Relaxed point defects in CsAlS2 (C2/c)

Each is one defect in a periodic cell, named by the atoms that it adds and removes. Nearby atoms may have rearranged, and its site needn't be the most stable one. Unless it was free, the lattice is the bulk crystal's, which may come from another functional.

S in place of one Al atom (Al11Cs12S25, charge +2, atomic moments summing to 0.6 μB), loosely relaxed in r2SCAN:
48
Lattice="0 -12.3885 0 0.725 -6.1942 -10.7102 11.3256 -6.1942 0.1303" pbc="T T T"
S 1.658 -17.702 -10.075
S 9.374 -17.323 -10.093
S 5.72 -11.239 -10.096
Cs 4.145 -8.138 -9.353
Al 7.67 -18.6 -9.328
S 11.455 -12.701 -9.291
Al 3.972 -12.414 -9.297
Cs 11.478 -20.277 -9.247
Cs 7.471 -14.341 -9.237
S 5.919 -17.439 -8.513
S 9.965 -11.528 -8.547
S 2.263 -11.147 -8.534
S 8.198 -19.838 -7.52
S 4.477 -13.559 -7.427
S 0.986 -7.321 -7.322
Al 6.519 -18.576 -6.661
Al 2.776 -12.299 -6.67
Cs 10.321 -16.81 -6.603
Cs 2.947 -16.633 -6.48
Cs 6.465 -10.565 -6.521
Al 10.469 -12.449 -6.435
S 1.056 -13.524 -5.863
S 4.847 -7.401 -5.76
S 8.732 -13.591 -5.727
S 7.117 -17.349 -4.871
S 3.332 -11.138 -4.814
S 10.97 -11.118 -4.771
Cs 9.149 -7.979 -4.119
Cs 5.46 -14.164 -3.962
Al 1.646 -12.374 -4.038
Al 5.475 -6.206 -3.951
Al 9.275 -12.373 -3.885
Cs 1.783 -7.984 -3.803
S 7.598 -11.122 -3.106
S 11.278 -17.299 -3.028
S 3.826 -4.963 -3.037
S 2.173 -13.594 -2.188
S 6.11 -7.384 -2.131
S 9.862 -13.514 -2.049
Al 0.482 -12.396 -1.482
Cs 7.969 -16.597 -1.429
Cs 4.477 -10.553 -1.398
Cs 0.624 -4.437 -1.317
Al 8.142 -12.285 -1.246
Al 4.421 -6.185 -1.242
S 6.434 -13.538 -0.493
S 9.961 -7.252 -0.495
S 2.737 -7.454 -0.402

Cs in place of one S atom (Al12Cs13S23, charge +1), relaxed in r2SCAN:
48
Lattice="0 -12.3885 0 0.725 -6.1942 -10.7102 11.3256 -6.1942 0.1303" pbc="T T T"
S 9.307 -17.395 -10.165
S 5.649 -11.291 -10.005
Cs 2.966 -16.371 -9.591
Al 11.466 -12.517 -9.496
Al 7.611 -18.643 -9.365
Cs 7.743 -14.23 -9.289
Al 3.864 -12.461 -9.3
Cs 3.965 -8.195 -9.331
Cs 11.183 -20.195 -9.105
S 5.926 -17.411 -8.509
S 2.164 -11.245 -8.474
S 9.901 -11.145 -8.545
S 0.915 -7.229 -7.676
S 8.139 -19.819 -7.511
S 4.31 -13.771 -7.517
Al 10.481 -12.299 -6.699
Al 6.494 -18.552 -6.637
Al 2.702 -12.438 -6.635
Cs 6.643 -10.613 -6.638
Cs 10.341 -16.738 -6.533
Cs 2.743 -16.702 -5.986
S 8.804 -13.591 -5.875
S 0.998 -13.578 -5.714
S 4.827 -7.363 -5.713
S 7.138 -17.355 -4.841
S 3.361 -11.249 -4.847
S 10.945 -11.157 -4.798
Cs 5.565 -14.196 -4.022
Al 9.312 -12.469 -3.992
Cs 1.662 -8.051 -4.045
Al 1.661 -12.405 -3.884
Cs 9.185 -7.993 -3.921
Al 5.484 -6.179 -3.908
S 7.621 -11.225 -3.184
S 3.899 -4.867 -2.957
S 11.329 -17.341 -2.904
S 9.833 -13.615 -2.118
S 6.079 -7.362 -2.084
S 2.259 -13.52 -2.019
Cs 4.674 -10.563 -1.74
Cs 8.124 -16.776 -1.27
Al 8.121 -12.394 -1.312
Cs 0.514 -4.374 -1.348
Al 0.39 -12.476 -1.216
Al 4.403 -6.15 -1.205
S 6.393 -13.617 -0.514
S 9.964 -7.652 -0.488
S 2.601 -7.334 -0.52

Cs in place of one S atom (Al12Cs13S23, charge +3), relaxed in r2SCAN:
48
Lattice="0 -12.3885 0 0.725 -6.1942 -10.7102 11.3256 -6.1942 0.1303" pbc="T T T"
S 9.206 -17.289 -10.167
S 5.708 -11.386 -9.946
Cs 2.72 -16.539 -9.681
Al 7.502 -18.579 -9.42
Al 3.889 -12.542 -9.31
Cs 4.169 -8.326 -9.261
Al 11.098 -12.873 -9.186
Cs 11.126 -20.063 -9.131
Cs 7.431 -14.368 -9.09
S 5.749 -17.455 -8.531
S 2.183 -11.285 -8.544
S 10.006 -11.136 -8.511
S 8.03 -19.832 -7.618
S 0.938 -7.345 -7.634
S 4.255 -13.841 -7.504
Al 6.421 -18.564 -6.666
Al 2.677 -12.448 -6.687
Cs 10.28 -16.767 -6.592
Al 10.559 -12.26 -6.56
Cs 6.546 -10.632 -6.585
Cs 2.883 -16.663 -5.943
S 8.877 -13.542 -5.841
S 0.968 -13.573 -5.741
S 4.833 -7.4 -5.642
S 7.131 -17.331 -4.92
S 3.331 -11.205 -4.903
S 11.079 -11.156 -4.716
Cs 9.053 -8.059 -4.234
Cs 5.656 -14.16 -4.075
Al 1.674 -12.362 -3.999
Cs 1.72 -8.017 -3.974
Al 9.366 -12.425 -3.937
Al 5.548 -6.172 -3.885
S 7.675 -11.152 -3.214
S 11.204 -17.383 -2.976
S 3.98 -4.871 -2.882
S 9.819 -13.578 -2.059
S 2.23 -13.513 -2.054
S 6.249 -7.319 -2.068
Cs 4.724 -10.432 -1.797
Al 0.236 -12.783 -1.71
Cs 7.931 -16.622 -1.267
Al 8.092 -12.31 -1.32
Cs 0.65 -4.551 -1.325
Al 4.514 -6.208 -1.179
S 6.308 -13.496 -0.605
S 2.745 -7.479 -0.519
S 10.045 -7.616 -0.407

Cs in place of one S atom (Al12Cs13S23, charge -1), loosely relaxed in r2SCAN:
48
Lattice="0 -12.3885 0 0.725 -6.1942 -10.7102 11.3256 -6.1942 0.1303" pbc="T T T"
S 5.649 -11.035 -10.22
S 9.347 -17.476 -10.095
Cs 3.309 -16.032 -9.532
Cs 3.64 -7.878 -9.473
Cs 7.953 -14.197 -9.384
Al 3.923 -12.209 -9.418
Al 7.647 -18.695 -9.262
Cs 11.163 -20.555 -9.204
Al 11.726 -12.071 -9.103
S 2.208 -11.069 -8.558
S 6.056 -17.395 -8.358
S 9.553 -11.293 -8.319
S 4.555 -13.464 -7.654
S 8.208 -19.902 -7.451
S 0.601 -7.511 -7.394
Al 2.781 -12.357 -6.804
Al 6.577 -18.651 -6.562
Cs 10.305 -16.828 -6.64
Al 10.224 -12.486 -6.565
Cs 6.563 -10.612 -6.605
Cs 2.528 -17.044 -6.161
S 1.126 -13.696 -6.109
S 8.54 -13.73 -5.677
S 4.869 -7.471 -5.737
S 3.304 -11.266 -4.934
S 7.209 -17.506 -4.745
S 10.787 -11.289 -4.69
Al 1.587 -12.581 -4.166
Cs 5.411 -14.277 -4.067
Al 9.155 -12.562 -3.877
Cs 1.536 -8.209 -3.925
Al 5.485 -6.292 -3.924
Cs 9.294 -8.081 -3.775
S 11.189 -17.568 -3.332
S 3.872 -4.943 -3.15
S 7.511 -11.27 -3.044
S 2.217 -13.812 -2.45
S 9.721 -13.705 -2.017
S 5.984 -7.441 -2.048
Cs 4.475 -10.724 -1.761
Al 0.858 -12.05 -1.325
Al 4.363 -6.058 -1.299
Cs 0.382 -4.285 -1.321
Cs 8.257 -16.921 -1.249
Al 8.042 -12.455 -1.21
S 2.524 -7.107 -0.571
S 6.323 -13.646 -0.387
S 10.474 -7.202 -0.262

Cs in place of one S atom (Al12Cs13S23, charge -3), loosely relaxed in r2SCAN:
48
Lattice="0 -12.3885 0 0.725 -6.1942 -10.7102 11.3256 -6.1942 0.1303" pbc="T T T"
S 5.712 -10.996 -10.187
S 9.338 -17.466 -10.105
Cs 3.192 -7.878 -9.734
Cs 3.308 -15.893 -9.425
Cs 8.248 -14.156 -9.443
Al 3.964 -12.131 -9.369
Al 11.686 -11.616 -9.396
Al 7.654 -18.733 -9.283
Cs 11.186 -20.413 -9.192
S 2.215 -11.047 -8.51
S 6.011 -17.49 -8.391
S 9.578 -11.25 -8.303
S 4.596 -13.363 -7.59
S 8.244 -19.912 -7.467
S 0.636 -7.663 -7.074
Al 2.766 -12.325 -6.724
Al 6.582 -18.706 -6.576
Cs 10.313 -16.825 -6.588
Al 10.313 -12.489 -6.592
Cs 6.612 -10.595 -6.614
Cs 2.486 -4.831 -6.154
S 1.117 -13.659 -6.078
S 8.512 -13.65 -5.719
S 4.929 -7.549 -5.692
S 7.259 -17.564 -4.768
S 3.301 -11.264 -4.843
S 10.723 -11.161 -4.727
Cs 5.452 -14.34 -4.155
Al 1.62 -12.643 -3.997
Al 9.13 -12.48 -3.928
Al 5.559 -6.361 -3.893
Cs 1.508 -8.362 -3.731
Cs 9.362 -8.049 -3.653
S 11.137 -17.598 -3.368
S 3.978 -4.978 -3.146
S 7.48 -11.218 -3.037
S 2.415 -14.16 -2.667
S 9.751 -13.625 -2.086
S 6.034 -7.49 -1.993
Cs 4.424 -11.033 -1.632
Cs 0.428 -4.268 -1.417
Cs 8.274 -16.866 -1.268
Al 4.451 -6.043 -1.261
Al 8.059 -12.435 -1.243
Al 0.595 -11.317 -1.191
S 2.558 -7.003 -0.535
S 6.407 -13.71 -0.409
S 10.559 -7.118 -0.292

Cs in place of one S atom (Al12Cs13S23, charge +2, atomic moments summing to 0.4 μB), loosely relaxed in r2SCAN:
48
Lattice="0 -12.3885 0 0.725 -6.1942 -10.7102 11.3256 -6.1942 0.1303" pbc="T T T"
S 9.24 -17.344 -10.189
S 5.676 -11.352 -9.964
Cs 2.79 -16.47 -9.611
Al 7.546 -18.618 -9.41
Al 11.304 -12.691 -9.424
Al 3.873 -12.512 -9.289
Cs 4.082 -8.275 -9.309
Cs 7.568 -14.301 -9.19
Cs 11.142 -20.107 -9.114
S 9.965 -11.133 -8.581
S 5.825 -17.441 -8.533
S 2.174 -11.274 -8.488
S 0.95 -7.263 -7.715
S 8.066 -19.835 -7.579
S 4.28 -13.814 -7.491
Al 6.446 -18.566 -6.66
Al 10.532 -12.277 -6.687
Cs 10.309 -16.757 -6.568
Al 2.68 -12.455 -6.634
Cs 6.574 -10.616 -6.605
Cs 2.824 -16.678 -5.957
S 8.853 -13.564 -5.902
S 0.965 -13.582 -5.711
S 4.816 -7.382 -5.677
S 7.128 -17.352 -4.889
S 3.329 -11.261 -4.832
S 11.016 -11.164 -4.801
Cs 5.622 -14.185 -4.059
Cs 9.12 -8.03 -4.064
Al 9.341 -12.446 -4.003
Cs 1.678 -8.052 -4.014
Al 1.64 -12.414 -3.901
Al 5.514 -6.185 -3.895
S 7.64 -11.198 -3.229
S 11.265 -17.375 -2.879
S 3.947 -4.871 -2.909
S 9.819 -13.598 -2.121
S 6.16 -7.352 -2.074
S 2.215 -13.555 -2.006
Cs 4.702 -10.502 -1.747
Al 0.292 -12.646 -1.386
Cs 0.579 -4.485 -1.35
Cs 8.007 -16.703 -1.28
Al 8.101 -12.356 -1.341
Al 4.458 -6.189 -1.184
S 6.346 -13.563 -0.581
S 9.939 -7.697 -0.469
S 2.674 -7.417 -0.509

Cs in place of one S atom (Al12Cs13S23, charge -2, atomic moments summing to 0.2 μB), relaxed in r2SCAN:
48
Lattice="0 -12.3885 0 0.725 -6.1942 -10.7102 11.3256 -6.1942 0.1303" pbc="T T T"
S 5.677 -11.033 -10.217
S 9.384 -17.448 -10.096
Cs 3.474 -7.902 -9.714
Cs 3.317 -15.975 -9.456
Cs 8.09 -14.128 -9.391
Al 3.935 -12.174 -9.39
Al 7.695 -18.691 -9.257
Cs 11.201 -20.536 -9.227
Al 11.746 -11.971 -9.145
S 2.216 -11.041 -8.528
S 6.066 -17.424 -8.367
S 9.603 -11.221 -8.29
S 4.574 -13.413 -7.618
S 8.27 -19.886 -7.441
S 0.616 -7.493 -7.362
Al 2.769 -12.335 -6.756
Al 6.599 -18.67 -6.564
Cs 10.369 -16.8 -6.588
Al 10.259 -12.446 -6.559
Cs 6.585 -10.589 -6.61
Cs 2.465 -17.055 -6.133
S 1.131 -13.682 -6.081
S 8.553 -13.686 -5.688
S 4.9 -7.502 -5.74
S 3.296 -11.236 -4.903
S 7.236 -17.542 -4.732
S 10.77 -11.223 -4.676
Cs 5.451 -14.332 -4.105
Al 1.639 -12.643 -4.046
Al 9.144 -12.515 -3.881
Cs 1.482 -8.321 -3.872
Al 5.508 -6.342 -3.912
Cs 9.353 -8.036 -3.737
S 11.187 -17.603 -3.359
S 3.897 -4.987 -3.153
S 7.494 -11.233 -3.035
S 2.454 -14.004 -2.567
S 9.738 -13.671 -2.046
S 5.987 -7.497 -2.029
Cs 4.395 -10.967 -1.747
Cs 0.451 -4.167 -1.375
Al 4.384 -6.084 -1.285
Cs 8.262 -16.877 -1.245
Al 8.068 -12.426 -1.215
Al 0.577 -11.448 -1.117
S 2.515 -7.072 -0.535
S 6.388 -13.665 -0.374
S 10.491 -7.118 -0.281

Al in place of one S atom (Al13Cs12S23, charge +1), loosely relaxed in r2SCAN:
48
Lattice="0 -12.3885 0 0.725 -6.1942 -10.7102 11.3256 -6.1942 0.1303" pbc="T T T"
S 9.366 -17.339 -10.182
S 5.715 -11.219 -10.072
Al 11.127 -12.979 -9.593
Al 7.696 -18.61 -9.371
Al 1.536 -17.328 -9.426
Cs 4.105 -8.079 -9.362
Cs 11.438 -20.042 -9.196
Cs 7.497 -14.288 -9.25
Al 3.979 -12.382 -9.216
S 10.081 -11.18 -8.718
S 5.949 -17.447 -8.536
S 2.306 -11.097 -8.396
S 0.923 -7.278 -7.836
S 8.235 -19.79 -7.524
S 4.534 -13.482 -7.333
Al 10.552 -12.26 -6.751
Al 6.535 -18.564 -6.671
Cs 6.606 -10.547 -6.607
Cs 10.376 -16.727 -6.542
Al 2.815 -12.26 -6.525
Cs 3.114 -16.566 -6.246
S 8.859 -13.504 -5.963
S 4.872 -7.394 -5.766
S 1.105 -13.478 -5.701
S 7.089 -17.335 -4.863
S 11.071 -11.14 -4.901
S 3.345 -11.113 -4.661
Al 9.353 -12.374 -4.054
Cs 9.166 -7.99 -4.141
Cs 1.714 -7.977 -3.956
Cs 5.521 -14.148 -3.917
Al 5.47 -6.226 -3.929
Al 1.655 -12.35 -3.822
S 7.643 -11.169 -3.216
S 3.831 -4.976 -2.994
S 11.277 -17.345 -2.803
S 9.869 -13.553 -2.197
S 6.062 -7.41 -2.113
S 2.188 -13.562 -1.977
Cs 8.038 -16.71 -1.341
Al 8.173 -12.319 -1.347
Cs 4.406 -10.572 -1.281
Cs 0.665 -4.494 -1.345
Al 0.319 -12.566 -1.221
Al 4.403 -6.194 -1.196
S 9.841 -7.818 -0.688
S 6.482 -13.577 -0.527
S 2.711 -7.408 -0.323

Al in place of one S atom (Al13Cs12S23, charge -1), loosely relaxed in r2SCAN:
48
Lattice="0 -12.3885 0 0.725 -6.1942 -10.7102 11.3256 -6.1942 0.1303" pbc="T T T"
S 9.388 -17.39 -10.139
Al 2.182 -17.078 -10.05
S 5.65 -11.185 -10.136
Al 11.316 -12.132 -9.445
Cs 3.984 -7.998 -9.413
Al 7.72 -18.636 -9.277
Cs 7.715 -14.218 -9.318
Al 3.935 -12.404 -9.322
Cs 11.334 -20.369 -9.106
S 2.281 -11.108 -8.485
S 6.06 -17.376 -8.445
S 9.44 -11.236 -8.414
S 0.805 -7.104 -7.714
S 4.471 -13.572 -7.47
S 8.284 -19.799 -7.428
Cs 10.409 -16.706 -6.654
Al 10.346 -12.302 -6.666
Al 6.602 -18.548 -6.611
Al 2.795 -12.31 -6.649
Cs 6.537 -10.576 -6.582
Cs 2.803 -16.633 -6.41
S 1.001 -13.435 -5.893
S 4.909 -7.392 -5.772
S 8.797 -13.693 -5.741
S 7.189 -17.382 -4.773
S 3.397 -11.233 -4.766
S 10.892 -11.136 -4.789
Al 1.659 -12.455 -3.957
Cs 1.69 -8.011 -4.041
Cs 5.465 -14.224 -3.935
Al 9.288 -12.457 -3.938
Al 5.491 -6.223 -3.939
Cs 9.312 -7.986 -3.815
S 7.561 -11.254 -3.116
S 3.809 -4.983 -3.106
S 11.467 -17.345 -2.839
S 2.139 -13.945 -2.369
S 9.864 -13.59 -2.072
S 6.054 -7.388 -2.101
Cs 4.503 -10.557 -1.374
Cs 8.217 -16.794 -1.286
Al 8.137 -12.397 -1.259
Al 4.357 -6.145 -1.266
Cs 0.488 -4.431 -1.265
Al 0.695 -12.553 -1.173
S 2.633 -7.346 -0.468
S 6.468 -13.647 -0.406
S 10.075 -7.477 -0.402

Al in place of one S atom (Al13Cs12S23, charge -3), relaxed in r2SCAN:
48
Lattice="0 -12.3885 0 0.725 -6.1942 -10.7102 11.3256 -6.1942 0.1303" pbc="T T T"
S 5.707 -11.087 -10.176
S 9.402 -17.373 -10.089
Al 2.139 -16.871 -10.147
Cs 7.896 -14.166 -9.404
Al 3.998 -12.344 -9.382
Al 11.663 -12.219 -9.314
Cs 3.798 -7.853 -9.3
Cs 11.311 -20.377 -9.154
Al 7.72 -18.605 -9.234
S 2.293 -11.133 -8.536
S 6.11 -17.313 -8.378
S 9.584 -11.312 -8.332
S 4.598 -13.52 -7.555
S 0.584 -7.539 -7.46
S 8.279 -19.817 -7.415
Al 2.849 -12.364 -6.736
Cs 6.599 -10.581 -6.654
Al 6.629 -18.54 -6.579
Cs 2.741 -16.847 -6.586
Cs 10.347 -16.792 -6.586
Al 10.269 -12.469 -6.582
S 1.156 -13.639 -6.013
S 4.942 -7.401 -5.755
S 8.566 -13.677 -5.637
S 3.359 -11.231 -4.867
S 7.223 -17.387 -4.743
S 10.856 -11.236 -4.733
Al 1.628 -12.524 -4.091
Cs 5.39 -14.199 -3.92
Al 9.191 -12.45 -3.88
Cs 1.548 -8.189 -3.853
Al 5.51 -6.206 -3.937
Cs 9.307 -8.032 -3.77
S 11.212 -17.54 -3.287
S 3.842 -4.924 -3.165
S 7.51 -11.192 -3.04
S 2.196 -13.772 -2.371
S 6.061 -7.361 -2.099
S 9.799 -13.563 -2.017
Cs 4.376 -10.583 -1.352
Al 4.4 -6.045 -1.3
Cs 0.545 -4.282 -1.292
Al 8.096 -12.352 -1.204
Al 0.656 -12.202 -1.212
Cs 8.456 -16.805 -1.142
S 2.67 -7.22 -0.537
S 6.432 -13.601 -0.353
S 10.171 -7.428 -0.423

Al in place of one S atom (Al13Cs12S23, charge +2, atomic moments summing to 0.3 μB), relaxed in r2SCAN:
48
Lattice="0 -12.3885 0 0.725 -6.1942 -10.7102 11.3256 -6.1942 0.1303" pbc="T T T"
S 9.33 -17.291 -10.21
S 5.738 -11.273 -10.045
Al 10.972 -13.099 -9.478
Al 7.673 -18.596 -9.397
Al 1.367 -17.458 -9.421
Cs 4.235 -8.184 -9.407
Cs 11.448 -19.983 -9.22
Cs 7.325 -14.39 -9.228
Al 3.97 -12.397 -9.201
S 10.2 -11.117 -8.73
S 5.874 -17.488 -8.571
S 2.295 -11.105 -8.393
S 1.061 -7.133 -7.893
S 8.215 -19.783 -7.553
S 4.499 -13.503 -7.309
Al 6.504 -18.571 -6.69
Al 10.635 -12.184 -6.7
Al 2.782 -12.27 -6.519
Cs 6.474 -10.515 -6.546
Cs 10.287 -16.833 -6.444
Cs 3.107 -16.516 -6.232
S 8.96 -13.469 -6.024
S 4.844 -7.392 -5.764
S 1.083 -13.504 -5.687
S 7.067 -17.322 -4.892
S 11.141 -11.087 -4.866
S 3.325 -11.125 -4.652
Al 9.404 -12.356 -4.066
Cs 9.147 -8.002 -4.12
Cs 5.509 -14.123 -3.913
Al 5.466 -6.224 -3.935
Al 1.642 -12.364 -3.823
Cs 1.78 -8.009 -3.832
S 7.667 -11.171 -3.272
S 3.838 -4.975 -2.976
S 11.24 -17.362 -2.812
S 9.898 -13.525 -2.207
S 6.09 -7.405 -2.118
S 2.207 -13.539 -1.95
Cs 7.983 -16.682 -1.406
Al 8.184 -12.296 -1.376
Cs 4.513 -10.552 -1.392
Cs 0.702 -4.469 -1.367
Al 0.37 -12.511 -1.231
Al 4.415 -6.215 -1.188
S 9.923 -7.783 -0.667
S 6.489 -13.555 -0.569
S 2.735 -7.458 -0.298

Al in place of one S atom (Al13Cs12S23, charge -2, atomic moments summing to 0.2 μB), relaxed in r2SCAN:
48
Lattice="0 -12.3885 0 0.725 -6.1942 -10.7102 11.3256 -6.1942 0.1303" pbc="T T T"
S 5.678 -11.08 -10.168
S 9.403 -17.384 -10.098
Al 2.166 -16.93 -10.129
Cs 7.846 -14.176 -9.364
Al 3.985 -12.348 -9.363
Al 7.715 -18.617 -9.251
Al 11.612 -12.278 -9.271
Cs 3.791 -7.848 -9.341
Cs 11.376 -20.38 -9.146
S 2.282 -11.132 -8.518
S 6.081 -17.343 -8.401
S 9.634 -11.287 -8.367
S 4.581 -13.525 -7.537
S 0.61 -7.519 -7.488
S 8.293 -19.807 -7.423
Al 2.846 -12.354 -6.713
Al 6.621 -18.549 -6.591
Cs 10.358 -16.789 -6.583
Al 10.288 -12.448 -6.588
Cs 6.611 -10.581 -6.649
Cs 2.765 -16.812 -6.54
S 1.152 -13.63 -5.972
S 4.933 -7.405 -5.755
S 8.595 -13.665 -5.67
S 7.208 -17.379 -4.761
S 3.351 -11.218 -4.842
S 10.881 -11.237 -4.742
Al 1.63 -12.504 -4.068
Cs 5.405 -14.191 -3.934
Al 9.21 -12.457 -3.89
Cs 1.587 -8.144 -3.897
Al 5.502 -6.202 -3.941
Cs 9.293 -8.032 -3.799
S 11.209 -17.517 -3.237
S 3.825 -4.931 -3.153
S 7.537 -11.195 -3.051
S 2.179 -13.741 -2.315
S 6.071 -7.335 -2.088
S 9.802 -13.59 -2.031
Cs 4.434 -10.537 -1.377
Al 0.632 -12.238 -1.275
Al 4.383 -6.053 -1.29
Cs 0.533 -4.319 -1.305
Cs 8.34 -16.815 -1.175
Al 8.103 -12.367 -1.213
S 2.665 -7.246 -0.515
S 6.425 -13.608 -0.373
S 10.191 -7.421 -0.396

Al in place of one Cs atom (Al13Cs11S24, charge +2), relaxed in r2SCAN:
48
Lattice="0 -12.3885 0 0.725 -6.1942 -10.7102 11.3256 -6.1942 0.1303" pbc="T T T"
S 1.548 -16.83 -10.332
S 9.278 -17.376 -10.198
S 5.712 -11.326 -10.079
Al 7.651 -18.692 -9.373
Cs 4.078 -8.214 -9.366
Al 11.324 -21.731 -9.29
Al 3.986 -12.558 -9.281
Cs 7.545 -14.385 -9.236
Al 11.472 -12.268 -9.244
S 5.902 -17.533 -8.532
S 2.265 -11.331 -8.483
S 9.957 -10.752 -8.268
S 8.207 -19.914 -7.562
S 0.98 -7.099 -7.629
S 4.557 -13.651 -7.394
Cs 10.395 -16.961 -6.783
Al 6.547 -18.635 -6.68
Al 2.817 -12.454 -6.609
Cs 3.052 -16.704 -6.457
Cs 6.467 -10.624 -6.543
Al 10.68 -12.231 -6.408
S 8.914 -13.455 -5.906
S 4.885 -7.465 -5.76
S 1.145 -13.687 -5.742
S 7.135 -17.397 -4.899
S 3.328 -11.2 -4.794
S 11.143 -11.174 -4.547
Cs 5.448 -14.203 -3.951
Al 1.615 -12.383 -3.972
Cs 9.201 -8.077 -4.033
Al 5.501 -6.259 -3.955
Al 9.346 -12.431 -3.913
Cs 1.755 -8.068 -3.865
S 11.124 -17.332 -3.221
S 7.602 -11.253 -3.164
S 3.851 -5.021 -3.032
S 9.775 -13.702 -2.089
S 6.131 -7.437 -2.139
S 2.081 -13.337 -1.948
Cs 7.873 -16.723 -1.472
Al 0.263 -12.176 -1.481
Cs 4.521 -10.577 -1.395
Al 8.091 -12.424 -1.293
Al 4.423 -6.261 -1.238
Cs 0.528 -4.588 -1.127
S 6.374 -13.658 -0.511
S 2.763 -7.54 -0.414
S 9.989 -7.123 -0.295

Al in place of one Cs atom (Al13Cs11S24, charge +1, atomic moments summing to 0.4 μB), relaxed in r2SCAN:
48
Lattice="0 -12.3885 0 0.725 -6.1942 -10.7102 11.3256 -6.1942 0.1303" pbc="T T T"
S 1.566 -16.902 -10.307
S 9.283 -17.384 -10.2
S 5.732 -11.309 -10.083
Al 7.655 -18.697 -9.362
Cs 4.083 -8.19 -9.363
Al 3.993 -12.513 -9.268
Al 11.471 -12.296 -9.252
Al 11.381 -21.69 -9.244
Cs 7.558 -14.372 -9.244
S 5.91 -17.515 -8.537
S 2.333 -11.231 -8.443
S 9.965 -10.798 -8.307
S 0.93 -7.153 -7.62
S 8.201 -19.888 -7.533
S 4.553 -13.643 -7.396
Cs 10.404 -17.008 -6.792
Al 6.523 -18.64 -6.681
Al 2.827 -12.426 -6.607
Cs 3.028 -16.721 -6.47
Al 10.614 -12.238 -6.458
Cs 6.469 -10.6 -6.55
S 8.863 -13.475 -5.91
S 4.855 -7.46 -5.761
S 1.167 -13.685 -5.744
S 7.108 -17.393 -4.898
S 3.348 -11.205 -4.77
S 11.097 -11.177 -4.594
Cs 5.445 -14.205 -3.956
Al 1.631 -12.398 -3.964
Cs 9.196 -8.065 -4.027
Al 5.478 -6.26 -3.958
Al 9.312 -12.441 -3.935
Cs 1.747 -8.054 -3.886
S 11.152 -17.344 -3.198
S 7.584 -11.24 -3.167
S 3.839 -5.009 -3.026
S 9.788 -13.679 -2.121
S 6.114 -7.436 -2.143
S 2.105 -13.375 -1.963
Cs 7.902 -16.72 -1.465
Al 0.309 -12.186 -1.449
Cs 4.501 -10.575 -1.37
Al 8.098 -12.426 -1.306
Al 4.423 -6.247 -1.235
Cs 0.529 -4.623 -1.12
S 6.378 -13.649 -0.515
S 2.76 -7.512 -0.393
S 10.018 -7.168 -0.316
